Relaxed point defects in Cu2Al2TeS3 (C2)

Each is one defect in a periodic cell, named by the atoms that it adds and removes. Nearby atoms may have rearranged, and its site needn't be the most stable one. Unless it was free, the lattice is the bulk crystal's, which may come from another functional.

Al in place of one S atom (Al13Cu12S17Te6, charge +1), loosely relaxed in r2SCAN+rVV10:
48
Lattice="3.5851 -8.1846 4.9312 3.5851 8.1846 4.9312 -4.8694 0 9.7763" pbc="T T T"
S 1.211 -3.952 3.573
S 1.317 1.438 3.72
Cu -0.513 0.118 4.165
Te 3.548 4.194 4.883
Te 3.597 -6.55 5.127
Te 3.446 -1.503 5.121
Cu 1.616 2.69 5.64
Cu 0.947 -3.131 5.743
S -0.19 -1.113 6.092
Al 4.229 0.249 6.875
Al 4.195 5.683 6.851
Al 4.516 -5.093 7.123
Al 0.22 -4.946 7.418
S 2.396 1.479 7.399
S 2.385 6.938 7.389
Al 2.489 -3.545 7.468
Al 0.532 0.249 7.774
Al 0.572 5.691 7.909
S -1.219 1.525 8.482
S 4.965 -1.081 8.584
Cu -2.937 0.102 9.168
Cu 3.162 2.751 9.163
Cu 3.468 -2.527 9.414
Te 1.192 -6.4 9.503
Te 1.16 -1.448 9.668
Te 1.184 4.18 9.878
Cu -0.887 -2.797 10.465
Cu -0.745 2.603 10.503
Cu 5.25 0.04 10.581
S -2.487 -1.233 11.032
S 3.451 1.399 11.016
S -2.25 4.28 11.031
S 3.592 -3.95 11.179
Al 1.755 -5.211 11.721
Al 1.768 0.085 11.737
Al 1.666 5.807 11.817
S -0.073 7.17 12.214
S -0.059 -3.966 12.267
S -0.079 1.289 12.262
Al -1.781 5.774 12.688
Al -1.869 -5.239 12.758
Al -1.903 0.049 12.817
S 2.106 4.281 13.449
S 2.365 -1.234 13.48
Cu 0.588 2.626 13.996
Cu 0.688 -2.718 14.068
Cu 2.878 0.182 15.253
S 1.12 1.528 15.975

Al in place of one S atom (Al13Cu12S17Te6, charge +3), loosely relaxed in r2SCAN+rVV10:
48
Lattice="3.5851 -8.1846 4.9312 3.5851 8.1846 4.9312 -4.8694 0 9.7763" pbc="T T T"
S 1.201 -3.916 3.629
Al 1.405 1.327 4.105
Cu -0.633 -0.195 4.379
Te 3.253 -0.923 4.787
Cu 1.612 -2.748 5.565
Cu 1.655 2.981 6.014
S -0.039 -1.254 6.271
Al 4.251 -5.088 6.867
Al 4.271 0.305 6.879
Al 4.186 5.634 6.851
S 2.433 -3.838 7.378
S 2.356 1.444 7.43
S 2.409 6.978 7.361
Al 0.611 -5.104 7.805
Al 0.454 0.267 7.908
Al 0.517 5.808 7.91
S -1.214 -3.945 8.531
S 4.778 -1.128 8.564
S -1.242 1.594 8.551
Cu -2.856 0.054 9.008
Cu 3.1 2.798 9.112
Cu 3.173 -2.659 9.163
Te 1.243 -6.627 9.803
Te 1.113 4.218 9.821
Te 1.174 -1.196 9.915
Cu -0.849 -2.742 10.457
Cu 5.249 0.031 10.518
Cu -0.917 2.824 10.51
S -2.574 -1.249 10.893
S 3.688 1.658 11.027
S 3.504 -3.797 11.135
Al 1.786 -5.137 11.83
Al 1.946 0.49 11.77
Al 1.713 5.691 11.822
Al -0.743 -0.701 12.08
S -0.045 1.475 12.187
S -0.087 6.988 12.236
S -0.088 -3.922 12.278
Al -1.94 5.771 12.686
Al -1.9 -5.203 12.79
S 2.339 -1.032 13.462
Cu 0.534 -2.42 13.908
Cu 0.754 2.673 13.995
Te -1.308 4.118 14.588
Te -1.214 -6.709 14.754
Cu 2.806 0.097 15.413
S 1.033 -3.736 15.858
S 1.137 1.58 15.991

Al in place of one S atom (Al13Cu12S17Te6, charge -1), loosely relaxed in r2SCAN+rVV10:
48
Lattice="3.5851 -8.1846 4.9312 3.5851 8.1846 4.9312 -4.8694 0 9.7763" pbc="T T T"
S 1.266 -3.884 3.527
Al 1.318 1.857 3.746
Te 3.402 3.991 4.854
Cu -0.05 0.721 5.299
Cu 1.556 -2.588 5.409
Cu 1.438 2.544 6.008
S -0.096 -1.264 6.279
Al 4.133 -4.908 6.839
Al 4.148 5.652 6.769
Al 4.275 0.221 6.867
S 2.201 -3.768 7.242
S 2.429 6.965 7.353
S 2.602 1.5 7.657
Al 0.546 -5.165 7.809
Al 0.63 0.356 7.768
Al 0.588 5.775 7.825
S 4.834 -1.235 8.544
S -1.198 1.546 8.504
Cu 3.132 -2.713 9.085
Cu -2.859 0.055 9.105
Cu 3.289 2.89 9.327
Te 1.163 -6.716 9.767
Te 1.156 -1.23 9.769
Te 1.171 4.22 9.798
Cu -0.788 -2.781 10.38
Cu 5.282 -0.021 10.483
Cu -0.828 2.74 10.456
S -2.488 -1.335 10.92
S 3.521 -3.84 11.117
S 3.636 1.512 11.117
Al 1.843 0.256 11.73
Al 1.811 -5.204 11.751
Al 1.71 5.682 11.82
S -0.033 -3.961 12.19
S -0.002 1.441 12.158
S -0.096 6.943 12.3
Al -1.917 0.202 12.577
Al -1.859 -5.213 12.673
Al -1.921 5.637 12.657
S 2.413 -1.145 13.437
S 2.292 4.177 13.433
Cu 0.751 -2.652 13.892
Cu 0.635 2.666 13.982
Te -1.23 -1.243 14.641
Te -1.247 -6.636 14.699
Cu 2.778 -0.009 15.425
S 1.148 -3.837 15.804
S 1.133 1.523 15.937

Al in place of one S atom (Al13Cu12S17Te6, charge -3), loosely relaxed in r2SCAN+rVV10:
48
Lattice="3.5851 -8.1846 4.9312 3.5851 8.1846 4.9312 -4.8694 0 9.7763" pbc="T T T"
Al 0.666 -1.998 2.256
S 1.291 -3.801 3.607
Cu -0.464 -0.47 3.933
Al 1.05 1.325 4.058
Te 3.55 4.253 5.132
Cu 1.572 -2.623 5.57
Cu 1.565 2.69 5.942
S -0.2 -1.289 6.128
Al 4.325 0.24 6.892
Al 0.653 0.661 7.094
S 2.003 6.82 7.148
Al 4.152 -5.216 7.191
S 2.257 -3.872 7.321
S 2.722 1.558 7.681
Al 0.541 -5.19 7.879
Al 0.302 5.64 7.868
S -1.147 1.513 8.402
S 4.826 -1.268 8.529
S -1.258 -3.989 8.587
Cu 3.055 -2.683 9.135
Cu -2.83 0.053 9.079
Cu 3.296 2.971 9.364
Te 1.139 -1.068 9.567
Te 1.212 -6.829 9.737
Te 1.103 4.187 9.832
Cu -0.666 -2.66 10.405
Cu 5.204 0.077 10.375
Cu -0.863 2.641 10.461
S -2.337 -1.184 10.975
S 3.403 -3.919 11.094
S 3.588 1.553 11.148
Al 1.715 -5.275 11.724
Al 1.796 0.223 11.658
Al 1.719 5.653 11.875
S -0.058 -3.96 12.21
S 0.075 1.513 12.247
S -0.108 6.913 12.299
Al -1.866 0.357 12.683
Al -1.894 -5.187 12.757
Al -1.89 5.571 12.795
S 2.232 -1.179 13.451
Cu 0.685 -2.818 14.083
Cu 0.585 2.761 14.107
Te -1.216 -1.261 14.725
Te -1.226 -6.656 14.752
Cu 2.789 -0.031 15.398
S 1.094 -3.999 16.023
S 1.195 1.54 15.997

Al in place of one S atom (Al13Cu12S17Te6, charge +2, atomic moments summing to 0.5 μB), relaxed in r2SCAN+rVV10:
48
Lattice="3.5851 -8.1846 4.9312 3.5851 8.1846 4.9312 -4.8694 0 9.7763" pbc="T T T"
S 1.222 -3.906 3.61
Al 1.243 1.521 4.082
Cu -0.578 -0.154 4.394
Te 3.248 -0.905 4.793
Cu 1.604 -2.721 5.55
Cu 1.644 2.951 6.111
S -0.065 -1.267 6.296
Al 4.182 5.633 6.835
Al 4.308 -5.092 6.877
Al 4.268 0.285 6.88
S 2.429 -3.839 7.338
S 2.424 6.983 7.382
S 2.4 1.427 7.527
Al 0.632 -5.105 7.816
Al 0.477 0.26 7.899
Al 0.533 5.811 7.909
S -1.225 -3.98 8.534
S -1.227 1.584 8.543
S 4.788 -1.149 8.566
Cu -2.86 0.06 9.01
Cu 3.168 -2.684 9.143
Cu 3.143 2.827 9.16
Te 1.219 -6.64 9.814
Te 1.125 4.222 9.825
Te 1.172 -1.216 9.915
Cu -0.845 -2.761 10.449
Cu 5.273 0.016 10.516
Cu -0.924 2.839 10.49
S -2.565 -1.271 10.874
S 3.711 1.643 11.05
S 3.509 -3.8 11.142
Al 1.792 -5.147 11.824
Al 1.957 0.475 11.756
Al 1.716 5.681 11.843
Al -0.757 -0.707 12.107
S -0.027 1.467 12.153
S -0.09 6.972 12.245
S -0.077 -3.928 12.274
Al -1.947 5.747 12.66
Al -1.892 -5.212 12.769
S 2.351 -1.038 13.449
Cu 0.479 -2.354 13.891
Cu 0.714 2.662 13.988
Te -1.355 4.093 14.584
Te -1.214 -6.692 14.731
Cu 2.787 0.076 15.419
S 1.04 -3.7 15.797
S 1.125 1.569 15.98

Al in place of one S atom (Al13Cu12S17Te6, charge -2, atomic moments summing to 0.4 μB), loosely relaxed in r2SCAN+rVV10:
48
Lattice="3.5851 -8.1846 4.9312 3.5851 8.1846 4.9312 -4.8694 0 9.7763" pbc="T T T"
S 1.304 -3.839 3.574
Cu -0.16 -0.597 4.016
Al 0.842 1.542 4.145
Te 3.469 4.026 4.937
Cu 1.557 -2.578 5.505
Cu 1.501 2.652 6.084
S -0.161 -1.246 6.199
Al 4.21 5.692 6.794
Al 4.339 0.261 6.904
Al 4.156 -5.113 7.112
S 2.278 6.83 7.211
S 2.229 -3.829 7.283
Al 0.641 0.628 7.328
S 2.738 1.572 7.719
Al 0.541 -5.181 7.879
Al 0.445 5.719 7.883
S -1.192 1.566 8.456
S -1.289 -4.009 8.575
S 4.841 -1.236 8.562
Cu 3.059 -2.656 9.104
Cu -2.864 0.079 9.085
Cu 3.32 2.96 9.422
Te 1.117 -1.071 9.589
Te 1.315 -6.764 9.751
Te 1.128 4.196 9.847
Cu -0.731 -2.652 10.382
Cu 5.222 0.064 10.453
Cu -0.869 2.684 10.497
S -2.475 -1.254 10.958
S 3.462 -3.818 11.121
S 3.564 1.515 11.188
Al 1.771 -5.197 11.744
Al 1.708 0.251 11.694
Al 1.732 5.662 11.871
S -0.039 -3.912 12.193
S -0.14 1.394 12.239
S -0.091 6.927 12.305
Al -1.835 -5.19 12.73
Al -2.202 0.223 12.748
Al -1.906 5.615 12.735
S 2.33 -1.13 13.452
Cu 0.721 -2.708 14.012
Cu 0.632 2.63 14.001
Te -1.224 -1.228 14.726
Te -1.24 -6.634 14.76
Cu 2.863 0.014 15.402
S 1.083 -3.921 15.949
S 1.222 1.537 15.977

Al in place of one S atom (Al13Cu12S17Te6, charge -4, atomic moments summing to 0.4 μB), loosely relaxed in r2SCAN+rVV10:
48
Lattice="3.5851 -8.1846 4.9312 3.5851 8.1846 4.9312 -4.8694 0 9.7763" pbc="T T T"
Al 0.69 -1.92 2.319
S 1.266 -3.822 3.591
Cu -0.435 -0.424 3.938
Al 1.119 1.35 3.977
Te 3.591 -6.651 4.957
Te 3.579 4.324 5.157
Cu 1.59 -2.652 5.558
Cu 1.585 2.716 5.824
S -0.159 -1.289 6.152
Al 4.28 0.237 6.871
Al 0.438 0.868 6.898
Al 4.17 -5.235 7.12
S 2.002 6.836 7.171
S 2.275 -3.885 7.319
S 2.625 1.493 7.618
Al 0.545 -5.198 7.872
Al 0.308 5.636 7.868
S 4.816 -1.25 8.522
S -1.24 -3.971 8.573
S -1.244 1.486 8.614
Cu 3.033 -2.648 9.123
Cu -2.903 -0.001 9.176
Cu 3.256 2.909 9.271
Te 1.123 -1.064 9.596
Te 1.226 -6.833 9.742
Te 1.102 4.171 9.838
Cu -0.61 -2.72 10.448
Cu 5.171 0.064 10.395
Cu -0.885 2.642 10.574
S -2.281 -1.249 11.005
S 3.41 -3.881 11.081
S 3.568 1.565 11.129
Al 1.819 0.184 11.679
Al 1.856 -5.382 11.784
Al 1.736 5.669 11.857
S 0.01 -4.047 12.211
S 0.125 1.5 12.293
S -0.099 6.919 12.311
Al -1.888 -5.178 12.718
Al -1.828 0.353 12.653
Al -1.892 5.589 12.808
S 2.253 -1.18 13.495
Cu 0.684 -2.835 14.055
Cu 0.582 2.806 14.114
Te -1.216 -1.283 14.679
Cu 2.794 -0.003 15.436
S 1.098 -3.965 16.025
S 1.16 1.539 15.976

Al in place of one Te atom (Al13Cu12S18Te5, charge +3), loosely relaxed in r2SCAN+rVV10:
48
Lattice="3.5851 -8.1846 4.9312 3.5851 8.1846 4.9312 -4.8694 0 9.7763" pbc="T T T"
S 1.151 1.378 3.599
S 1.185 -3.976 3.68
Cu -0.528 -0.05 4.261
Cu 1.522 2.77 5.419
Cu 1.549 -2.649 5.514
S -0.057 -1.172 6.195
Al 4.08 0.359 6.8
Al 4.206 5.659 6.92
S 2.347 -3.974 7.231
S 2.271 1.588 7.316
S 2.403 6.972 7.353
Al 4.358 -4.852 7.572
Al 0.531 -5.208 7.86
Al 0.513 0.27 7.876
Al 0.53 5.747 7.867
S 4.917 -1.043 8.519
S -1.211 -3.902 8.556
S -1.301 1.529 8.571
Cu 3.177 -2.879 9.064
Cu -2.76 -0.136 9.119
Cu 3.064 2.744 9.128
Te 1.136 -6.711 9.834
Te 1.24 -1.304 9.779
Te 1.107 4.225 9.841
Cu -0.8 -2.682 10.517
Cu -0.855 2.732 10.484
Cu 5.12 -0.048 10.581
S 3.583 1.563 11.049
S 3.517 -3.903 11.129
S -2.506 -1.21 11.067
Al 1.746 -5.19 11.797
Al 1.822 0.237 11.759
Al 1.833 5.699 11.794
S -0.03 1.477 12.197
S -0.116 6.998 12.247
S -0.084 -3.951 12.315
Al -1.916 -5.187 12.717
Al -1.843 0.249 12.719
Al -1.882 5.628 12.672
S 2.374 -1.151 13.487
Cu 0.713 2.769 13.902
Cu 0.738 -2.671 14.029
Te -1.279 -1.27 14.697
Te -1.282 4.179 14.682
Cu 2.666 0.117 15.483
S 1.018 1.609 15.936
S 1.05 -3.976 15.979
Al 2.058 0.544 18.617

Al in place of one Te atom (Al13Cu12S18Te5, charge -1, atomic moments summing to 0.8 μB), loosely relaxed in r2SCAN+rVV10:
48
Lattice="3.5851 -8.1846 4.9312 3.5851 8.1846 4.9312 -4.8694 0 9.7763" pbc="T T T"
S 1.233 -3.923 3.629
S 1.24 1.561 3.753
Cu -0.419 0.036 4.219
Te 3.584 4.236 4.929
Cu 1.587 -2.741 5.607
Cu 1.612 2.779 5.675
S -0.048 -1.185 6.176
Al 4.185 -5.389 6.809
Al 4.229 0.279 6.867
Al 4.218 5.715 6.924
S 2.404 -3.968 7.373
S 2.392 1.507 7.408
S 2.373 6.973 7.381
Al 0.563 -5.167 7.839
Al 0.535 0.279 7.842
Al 0.533 5.731 7.852
S -1.222 -3.9 8.521
S -1.248 1.541 8.519
S 4.801 -1.161 8.564
Cu 3.148 -2.697 9.13
Cu -2.909 0.02 9.111
Cu 3.178 2.766 9.164
Te 1.151 -6.703 9.818
Te 1.15 -1.251 9.816
Te 1.15 4.197 9.816
Cu -0.852 -2.695 10.501
Cu 5.211 0.022 10.52
Cu -0.88 2.767 10.469
S 3.522 -3.897 11.111
S -2.502 -1.16 11.069
S 3.548 1.542 11.114
Al 1.738 -5.166 11.796
Al 1.766 0.278 11.791
Al 1.77 5.73 11.781
S -0.091 1.506 12.224
S -0.071 6.972 12.249
S -0.105 -3.968 12.258
Al -1.916 5.717 12.709
Al -1.882 -5.391 12.823
Al -1.929 0.281 12.767
S 2.347 -1.186 13.456
Cu 0.711 -2.741 14.026
Cu 0.685 2.779 13.958
Al -1.282 -6.87 14.705
Te -1.285 -1.271 14.705
Cu 2.717 0.036 15.415
S 1.059 1.561 15.88
S 1.068 -3.92 16.004

Al in place of one Te atom (Al13Cu12S18Te5, charge -3), relaxed in r2SCAN+rVV10:
48
Lattice="3.5851 -8.1846 4.9312 3.5851 8.1846 4.9312 -4.8694 0 9.7763" pbc="T T T"
S 1.223 -3.885 3.603
S 1.165 1.582 3.64
Cu -0.432 0.021 4.165
Cu 1.585 -2.728 5.576
Cu 1.609 2.708 5.589
S -0.069 -1.196 6.141
Al 4.058 -5.368 6.532
Al 4.306 0.271 6.877
Al 4.193 5.726 6.897
S 2.34 -3.945 7.364
S 2.443 1.49 7.355
S 2.309 6.915 7.381
Al 0.546 -5.197 7.805
Al 0.572 0.28 7.78
Al 0.506 5.675 7.849
S -1.242 -3.941 8.501
S 4.767 -1.22 8.549
S -1.2 1.506 8.469
Cu 3.115 -2.722 9.134
Cu -2.917 0.072 9.065
Cu 3.214 2.748 9.116
Te 1.139 -6.715 9.794
Te 1.146 -1.22 9.799
Te 1.132 4.115 9.799
Cu -0.822 -2.73 10.452
Cu -0.959 2.73 10.463
Cu 5.22 0.115 10.591
S -2.474 -1.235 11.042
S 3.523 -3.941 11.088
S 3.481 1.526 11.113
Al 1.775 5.676 11.744
Al 1.741 -5.204 11.785
Al 1.717 0.29 11.808
S -0.052 -3.949 12.223
S -0.163 1.49 12.228
S -0.021 6.922 12.221
Al -2.026 0.273 12.706
Al -1.912 5.735 12.68
Al -1.774 -5.367 13.044
S 2.356 -1.186 13.446
Cu 0.7 -2.719 14.003
Cu 0.668 2.709 13.995
Al -1.287 -7.061 14.675
Te -1.295 -1.234 14.681
Te -1.297 4.226 14.677
Cu 2.713 0.018 15.437
S 1.112 1.586 15.941
S 1.058 -3.876 15.975

Al in place of one Te atom (Al13Cu12S18Te5, charge +2, atomic moments summing to 0.5 μB), relaxed in r2SCAN+rVV10:
48
Lattice="3.5851 -8.1846 4.9312 3.5851 8.1846 4.9312 -4.8694 0 9.7763" pbc="T T T"
S 1.152 1.374 3.536
S 1.172 -3.961 3.647
Cu -0.514 -0.049 4.252
Cu 1.526 2.777 5.361
Cu 1.554 -2.655 5.498
S -0.071 -1.193 6.181
Al 4.132 0.332 6.83
Al 4.196 5.649 6.898
S 2.36 -3.996 7.205
S 2.276 1.561 7.27
S 2.377 6.923 7.378
Al 4.417 -4.764 7.656
Al 0.536 -5.205 7.827
Al 0.493 0.272 7.843
Al 0.513 5.686 7.847
S -1.225 -3.923 8.513
S 4.83 -1.116 8.532
S -1.323 1.526 8.567
Cu 3.207 -2.806 9.013
Cu -2.858 -0.112 9.149
Cu 3.085 2.715 9.079
Te 1.137 -6.713 9.796
Te 1.21 -1.303 9.757
Te 1.124 4.191 9.823
Cu -0.796 -2.732 10.477
Cu -0.861 2.742 10.476
Cu 5.108 -0.123 10.569
S 3.596 1.537 11.023
S 3.485 -3.93 11.091
S -2.484 -1.253 11.06
Al 1.816 0.227 11.737
Al 1.712 -5.208 11.785
Al 1.77 5.713 11.778
S -0.028 1.478 12.19
S -0.067 7.045 12.218
S -0.106 -3.971 12.29
Al -1.832 0.228 12.698
Al -1.853 5.757 12.675
Al -1.934 -5.249 12.751
S 2.358 -1.197 13.441
Cu 0.721 2.727 13.947
Cu 0.711 -2.71 14.018
Al -1.385 -7.157 14.505
Te -1.281 4.192 14.632
Te -1.277 -1.272 14.691
Cu 2.684 0.063 15.349
S 1.047 1.568 15.938
S 1.083 -3.926 16.009

Al in place of one Te atom (Al13Cu12S18Te5, charge -2, atomic moments summing to 0.4 μB), loosely relaxed in r2SCAN+rVV10:
48
Lattice="3.5851 -8.1846 4.9312 3.5851 8.1846 4.9312 -4.8694 0 9.7763" pbc="T T T"
S 1.194 -3.876 3.618
S 1.207 1.584 3.653
Cu -0.423 0.046 4.176
Cu 1.577 -2.717 5.592
Cu 1.599 2.732 5.605
S -0.073 -1.18 6.151
Al 4.157 -5.337 6.615
Al 4.251 0.279 6.868
Al 4.196 5.73 6.894
S 2.371 -3.963 7.345
S 2.385 1.493 7.369
S 2.331 6.932 7.386
Al 0.564 -5.2 7.789
Al 0.517 0.277 7.819
Al 0.513 5.691 7.844
S -1.225 -3.94 8.485
S 4.74 -1.23 8.527
S -1.287 1.494 8.513
Cu 3.1 -2.747 9.13
Cu -2.956 -0.054 9.125
Cu 3.189 2.744 9.126
Te 1.141 -6.704 9.796
Te 1.141 -1.245 9.794
Te 1.142 4.147 9.798
Cu -0.824 -2.745 10.453
Cu 5.246 -0.054 10.476
Cu -0.912 2.74 10.46
S 3.508 -3.938 11.102
S -2.459 -1.229 11.068
S 3.573 1.496 11.071
Al 1.768 5.694 11.748
Al 1.722 -5.199 11.799
Al 1.771 0.277 11.769
S -0.084 -3.958 12.24
S -0.101 1.491 12.217
S -0.05 6.939 12.208
Al -1.963 0.279 12.726
Al -1.914 5.733 12.695
Al -1.864 -5.334 12.97
S 2.357 -1.179 13.439
Cu 0.704 -2.712 13.996
Cu 0.677 2.735 13.979
Al -1.294 -6.974 14.681
Te -1.295 -1.247 14.686
Te -1.296 4.225 14.681
Cu 2.702 0.05 15.417
S 1.074 1.59 15.934
S 1.092 -3.873 15.968

Al in place of one Cu atom (Al13Cu11S18Te6, charge +2), loosely relaxed in r2SCAN+rVV10:
48
Lattice="3.5851 -8.1846 4.9312 3.5851 8.1846 4.9312 -4.8694 0 9.7763" pbc="T T T"
S 1.222 -3.944 3.649
S 1.183 1.505 3.654
Al -0.524 0.084 4.242
Te 3.566 4.187 4.919
Cu 1.596 -2.708 5.562
Cu 1.581 2.734 5.613
S -0.062 -1.151 6.138
Al 4.17 -5.149 6.843
Al 4.226 0.259 6.913
Al 4.283 5.645 6.88
S 2.352 -3.921 7.369
S 2.388 1.514 7.364
S 2.415 6.957 7.41
Al 0.508 -5.161 7.752
Al 0.566 0.316 7.898
Al 0.485 5.698 7.876
S -1.229 -3.915 8.517
S -1.23 1.54 8.537
S 4.798 -1.175 8.607
Cu 3.152 -2.694 9.139
Cu -2.859 0.007 9.101
Cu 3.157 2.733 9.142
Te 1.081 -6.656 9.836
Te 1.141 -1.275 9.806
Te 1.154 4.178 9.812
Cu -0.847 -2.73 10.483
Cu -0.86 2.74 10.494
Cu 5.193 0.034 10.552
S -2.479 -1.201 11.045
S 3.545 -3.897 11.088
S 3.525 1.52 11.086
Al 1.747 0.258 11.774
Al 1.706 5.688 11.785
Al 1.81 -5.143 11.856
S -0.063 -3.956 12.25
S -0.076 1.516 12.263
S -0.071 6.971 12.269
Al -1.884 -5.22 12.731
Al -1.839 0.196 12.724
Al -1.915 5.729 12.742
S 2.346 -1.183 13.459
Cu 0.723 -2.738 14.028
Cu 0.711 2.746 14.038
Te -1.264 -6.733 14.708
Te -1.266 -1.273 14.721
Cu 2.707 -0.032 15.426
S 1.096 -3.918 16.004
S 1.106 1.536 15.979

Al in place of one Cu atom (Al13Cu11S18Te6, charge +1, atomic moments summing to 0.4 μB), loosely relaxed in r2SCAN+rVV10:
48
Lattice="3.5851 -8.1846 4.9312 3.5851 8.1846 4.9312 -4.8694 0 9.7763" pbc="T T T"
S 1.243 1.644 3.638
S 1.213 -3.945 3.662
Al -0.21 -0.189 4.085
Te 3.576 -1.264 4.917
Te 3.627 4.276 5.022
Cu 1.585 -2.709 5.581
Cu 1.636 2.805 5.63
S -0.075 -1.209 6.246
Al 4.188 -5.117 6.842
Al 4.224 0.248 6.878
Al 4.239 5.833 7.045
S 2.199 6.951 7.268
S 2.349 -3.927 7.378
S 2.381 1.497 7.352
Al 0.546 -5.213 7.816
Al 0.555 0.298 7.916
Al 0.393 5.687 7.859
S -1.214 -3.966 8.554
S 4.776 -1.189 8.564
S -1.23 1.546 8.553
Cu -2.867 0.018 9.096
Cu 3.139 2.734 9.123
Cu 3.137 -2.702 9.15
Te 1.272 -6.81 9.769
Te 1.149 -1.26 9.842
Te 1.153 4.203 9.802
Cu -0.845 -2.723 10.476
Cu 5.113 0.092 10.455
Cu -0.851 2.771 10.499
S -2.462 -1.174 11.032
S 3.506 -3.932 11.087
S 3.48 1.558 11.095
Al 1.788 -5.233 11.791
Al 1.726 0.283 11.805
Al 1.718 5.654 11.831
S -0.059 -3.998 12.221
S -0.093 1.542 12.278
S -0.065 6.955 12.277
Al -1.904 -5.218 12.724
Al -1.894 0.245 12.716
Al -1.902 5.715 12.777
S 2.29 -1.172 13.483
Cu 0.677 -2.743 13.997
Cu 0.679 2.746 14.074
Te -1.275 -6.717 14.714
Cu 2.794 -0.007 15.416
S 1.101 -3.877 15.991
S 1.133 1.511 15.979

One Cu vacancy (Al32Cu31S48Te16, charge -1), loosely relaxed in r2SCAN+rVV10:
127
Lattice="-14.4744 0 4.8021 -9.6049 -10.9128 -4.9742 9.6049 -10.9128 4.9742" pbc="T T T"
Cu -11.601 -10.912 -4.292
S -7.237 -12.095 -3.676
Al -9.039 -13.335 -2.986
S -4.806 -14.857 -2.489
S -10.846 -12.109 -2.496
Al -12.627 -13.371 -2.07
Al -6.652 -16.088 -2.01
Al -6.66 -10.603 -2.024
S -14.409 -12.109 -1.374
S -8.387 -9.337 -1.37
S -8.409 -14.81 -1.333
Cu -10.054 -16.336 -0.753
Cu -4.028 -19.079 -0.708
Cu -4.041 -13.607 -0.714
Cu -4.02 -8.166 -0.717
Te -11.819 -9.556 -0.157
Te -12.043 -14.895 -0.073
Te -18.057 -12.174 -0.131
Te -6.036 -12.16 -0.059
Te -0.001 -20.348 0.004
Te -6.019 -17.624 -0.044
Te 0.004 -9.448 0.004
Te -6.013 -6.723 -0.042
Te 0.013 -3.984 0.013
Cu -20.072 -13.611 0.538
Cu -13.929 -10.844 0.542
Cu -8.015 -19.079 0.623
Cu -14.041 -16.347 0.573
Cu -8.043 -13.602 0.637
Cu -8.023 -8.184 0.601
Cu -14.029 -5.449 0.583
Cu -2 -16.349 0.667
Cu -2.002 -10.894 0.664
Cu -1.991 -5.436 0.662
S -9.656 -17.555 1.204
S -15.684 -14.826 1.16
S -3.642 -14.824 1.244
S -9.686 -12.121 1.239
S -15.636 -9.385 1.152
S -3.644 -9.374 1.249
S -9.663 -6.655 1.195
S -3.639 -3.926 1.248
S -3.634 -20.28 1.25
S 2.404 -17.537 1.274
S 2.389 -12.104 1.295
S 2.38 -6.64 1.294
Al -17.447 -16.105 1.841
Al -17.418 -10.643 1.832
Al -11.427 -7.988 1.821
Al -5.379 -21.566 1.936
Al -11.418 -18.831 1.886
Al -5.385 -16.124 1.941
Al -11.398 -13.382 1.915
Al -5.418 -10.651 1.921
Al -5.399 -5.197 1.923
Al 0.651 -18.823 1.977
Al 0.626 -13.382 1.969
Al 0.62 -7.92 1.972
S -19.253 -9.405 2.307
S -13.23 -6.697 2.349
S -7.225 -20.322 2.397
S -13.257 -17.591 2.351
S -1.21 -17.592 2.433
S -7.219 -14.867 2.397
S -13.249 -12.134 2.35
S -1.211 -12.136 2.441
S -7.255 -9.42 2.398
S -1.215 -6.677 2.448
S -7.24 -3.959 2.398
Al -15.089 -18.838 2.835
Al -15.079 -13.372 2.826
Al -15.071 -7.926 2.822
Al -9.062 -21.56 2.873
Al -9.056 -16.106 2.876
Al -3.05 -13.378 2.916
Al -9.092 -10.69 2.869
Al -3.052 -7.922 2.916
Al -9.08 -5.207 2.861
Al -3.003 -18.888 2.976
Al 2.986 -16.11 2.959
Al 2.978 -10.653 2.965
S -16.854 -17.554 3.512
S -16.848 -12.1 3.507
S -16.836 -6.65 3.509
S -10.828 -20.286 3.553
S -4.782 -17.578 3.606
S -10.826 -14.855 3.577
S 1.22 -14.83 3.638
S -4.811 -12.099 3.595
S -10.831 -9.378 3.558
S 1.212 -9.374 3.641
S -4.82 -6.652 3.596
S -10.83 -3.915 3.556
Cu -12.487 -21.804 4.138
Cu -12.482 -16.359 4.126
Cu -12.478 -10.902 4.131
Cu -12.485 -5.443 4.126
Cu -6.444 -19.088 4.176
Cu -0.432 -16.359 4.21
Cu -6.459 -13.627 4.176
Cu -0.439 -10.896 4.217
Cu -6.474 -8.179 4.165
Cu -6.46 -2.712 4.167
Cu 5.587 -13.626 4.266
Te -8.435 -17.634 4.845
Te -14.471 -14.901 4.798
Te -8.459 -6.718 4.844
Te -2.425 -14.903 4.886
Te -8.443 -12.18 4.863
Te 3.594 -12.175 4.937
Te -2.429 -9.445 4.888
Cu -10.44 -19.075 5.508
Cu -10.443 -13.629 5.515
Cu -10.46 -8.17 5.508
Cu 1.59 -13.623 5.595
Cu -4.434 -10.894 5.551
S -6.062 -14.83 6.139
S -6.075 -9.37 6.133
S -0.051 -12.099 6.178
Al -7.821 -16.111 6.816
Al -7.831 -10.654 6.821
Al -1.815 -13.379 6.859
S -9.653 -14.867 7.293
S -3.647 -12.132 7.331
S -9.666 -9.405 7.29
Al -5.48 -13.381 7.814
S -7.24 -12.101 8.489
